Relaxed point defects in BaPt2Pd (Cm)

Each is one defect in a periodic cell, named by the atoms that it adds and removes. Nearby atoms may have rearranged, and its site needn't be the most stable one. Unless it was free, the lattice is the bulk crystal's, which may come from another functional.

One Pd vacancy (Ba12Pd11Pt24), relaxed in r2SCAN:
47
Lattice="0 11.0796 0 -3.2377 -5.5398 9.0475 -0.0163 0 27.1373" pbc="T T T"
Ba -0.004 0 3.8
Ba -0.006 5.54 3.809
Pt -0.805 -1.358 6.815
Pt -0.805 1.358 6.815
Pt -0.812 4.151 6.814
Pt -0.812 6.929 6.814
Ba -3.075 0 9.043
Ba -3.231 5.54 9.039
Pd -1.595 2.788 9.103
Pd -1.595 8.291 9.103
Pd -3.236 -2.771 11.271
Pt -0.809 1.378 11.295
Pd -3.236 2.771 11.271
Pt -0.802 4.156 11.285
Pt -0.802 6.923 11.285
Pt -0.809 9.702 11.295
Pt -0.023 0 13.572
Ba -1.632 -2.77 14.255
Ba -1.632 2.77 14.255
Pt -1.626 0 15.886
Pt -1.667 5.54 15.88
Pd -3.223 0 18.046
Ba -1.702 2.901 18.081
Ba -1.702 8.179 18.081
Pd -1.616 0 20.31
Pd -1.635 5.54 20.319
Ba -1.634 -2.769 21.897
Ba -1.634 2.769 21.897
Pt -3.244 0 22.615
Ba -0.025 0 23.325
Ba -0.022 5.54 23.308
Pt -2.451 -4.156 24.899
Pt -2.459 -1.392 24.904
Pt -2.459 1.392 24.904
Pt -0.024 2.781 24.938
Pt -2.451 4.156 24.899
Pt -0.024 8.299 24.938
Pd -1.686 -2.81 27.093
Pd -1.686 2.81 27.093
Pd -3.174 0 27.192
Pd -3.18 5.54 27.202
Pt -2.437 -1.386 29.379
Pt -2.437 1.386 29.379
Pt -2.434 4.159 29.384
Pt -2.434 6.921 29.384
Pt -1.663 -2.783 31.664
Pt -1.663 2.783 31.664
